Relaxed structures: Fm-3m TaC(100) on P6/mmm YB2(10-11)

3 cells of TaC(100) on 2 of YB2(10-11), with [011] along [1-210]; the film is strained by +4.6% and +1.6% in the plane and −0.7% along its normal. The learned potential PET-MAD placed the film on the substrate, for up to three pairs of terminations. DFT then relaxed up to 6 Å on each side of the interface, with the rest of the substrate held and the rest of the film rigid, and the same atoms of each slab alone.

The interface (24 B, 18 C, 18 Ta and 12 Y atoms), relaxed in r2SCAN+rVV10:
72
Lattice="3.2958 0 0 0 9.6013 0 0 0 38.4" pbc="T T F"
Y 1.648 1.038 6.64
Y 0.001 5.839 6.64
B 0.003 3.168 6.68
B 1.65 7.969 6.68
B 1.649 3.718 7.146
B 0.001 8.519 7.146
B 0 0.155 8.687
B 1.648 4.955 8.687
Y 0 2.795 9.125
Y 1.648 7.595 9.125
B 1.647 0.694 9.412
B 3.295 5.494 9.412
B 1.649 1.82 10.993
B 0.001 6.621 10.993
Y 1.648 4.51 11.366
Y 0 9.311 11.366
B 0 2.393 11.748
B 1.648 7.193 11.748
B 0 3.524 13.278
B 1.648 8.325 13.278
Y 1.648 1.407 13.661
Y 0 6.207 13.661
B 1.648 4.108 14.038
B 0 8.866 14.04
B 0 0.37 15.533
B 1.648 5.24 15.599
Y 0 3.097 15.885
Y 1.648 7.883 15.998
B 1.648 0.96 16.273
B 0 5.769 16.383
B 1.648 2.134 17.695
B 0 6.902 18.003
Y 0 0.037 18.164
Y 1.648 4.788 18.325
B 0 2.654 18.375
B 1.648 7.528 18.745
C 1.648 8.526 20.04
Ta 0.001 6.701 20.611
C 1.648 5.114 20.72
Ta 0.001 3.442 20.847
C 1.648 1.926 20.886
Ta 0.001 0.43 20.99
Ta 1.648 5.234 22.909
C 0 6.763 22.858
C 0.001 0.346 23.009
C 0 3.572 22.984
Ta 1.648 8.309 22.97
Ta 1.648 1.973 23.067
Ta 0 0.343 25.143
C 1.648 5.172 25.149
Ta 0.001 6.767 25.114
C 1.648 8.349 25.139
C 1.648 1.973 25.209
Ta 0 3.576 25.165
C 0 0.36 27.357
Ta 1.648 1.96 27.357
C 0 3.561 27.357
Ta 1.648 5.161 27.357
C 0 6.761 27.357
Ta 1.648 8.361 27.357
Ta 0.002 0.359 29.516
Ta 0.002 3.559 29.516
Ta 0.002 6.76 29.516
C 1.65 1.96 29.584
C 1.65 5.161 29.584
C 1.65 8.361 29.584
Ta 1.653 1.964 31.625
Ta 1.653 5.164 31.625
Ta 1.653 8.364 31.625
C 0.004 0.361 31.83
C 0.004 3.562 31.83
C 0.004 6.762 31.83

The slab of P6/mmm YB2(10-11) alone (24 B and 12 Y atoms), relaxed in r2SCAN+rVV10:
36
Lattice="3.2958 0 0 0 9.6013 0 0 0 25.6" pbc="T T F"
Y 1.648 1.038 6.925
Y 0.001 5.839 6.925
B 0.003 3.168 6.965
B 1.65 7.969 6.965
B 1.649 3.718 7.431
B 0.001 8.519 7.431
B 0 0.155 8.972
B 1.648 4.955 8.972
Y 0 2.795 9.41
Y 1.648 7.595 9.41
B 1.647 0.694 9.697
B 3.295 5.494 9.697
B 1.649 1.82 11.278
B 0.001 6.621 11.278
Y 1.648 4.51 11.651
Y 0 9.311 11.651
B 0 2.393 12.033
B 1.648 7.193 12.033
B 0 3.524 13.563
B 1.648 8.325 13.563
Y 1.648 1.407 13.946
Y 0 6.207 13.946
B 1.648 4.087 14.316
B 0 8.888 14.316
B 0 0.402 15.874
B 1.648 5.203 15.874
Y 0 3.117 16.184
Y 1.648 7.917 16.184
B 1.648 0.927 16.614
B 0 5.727 16.614
B 1.648 2.144 18.122
B 0 6.945 18.122
Y 0 0.017 18.634
B 0 2.681 18.604
Y 1.648 4.818 18.634
B 1.648 7.482 18.604

The strained slab of Fm-3m TaC(100) alone (18 C and 18 Ta atoms), relaxed in r2SCAN+rVV10:
36
Lattice="3.2958 0 0 0 9.6013 0 0 0 25.6" pbc="T T F"
C 1.64 1.157 7.252
C 1.64 4.357 7.252
C 1.64 7.557 7.252
Ta 3.288 2.757 7.435
Ta 3.288 5.957 7.435
Ta 3.288 9.158 7.435
Ta 1.64 1.157 9.543
C 3.288 2.757 9.482
Ta 1.64 4.357 9.543
C 3.288 5.957 9.482
Ta 1.64 7.557 9.543
C 3.288 9.158 9.482
C 1.641 1.159 11.713
Ta 3.289 2.759 11.672
C 1.641 4.359 11.713
Ta 3.289 5.959 11.672
C 1.641 7.56 11.713
Ta 3.289 9.16 11.672
Ta 1.64 1.157 13.9
C 3.288 2.757 13.9
Ta 1.64 4.357 13.9
C 3.288 5.957 13.9
Ta 1.64 7.558 13.9
C 3.288 9.158 13.9
C 1.642 1.157 16.128
Ta 3.289 2.756 16.059
C 1.642 4.357 16.128
Ta 3.289 5.956 16.059
C 1.642 7.557 16.128
Ta 3.289 9.157 16.059
Ta 1.644 1.16 18.169
Ta 1.644 4.36 18.169
Ta 1.644 7.561 18.169
C 3.291 2.758 18.374
C 3.291 5.958 18.374
C 3.291 9.159 18.374
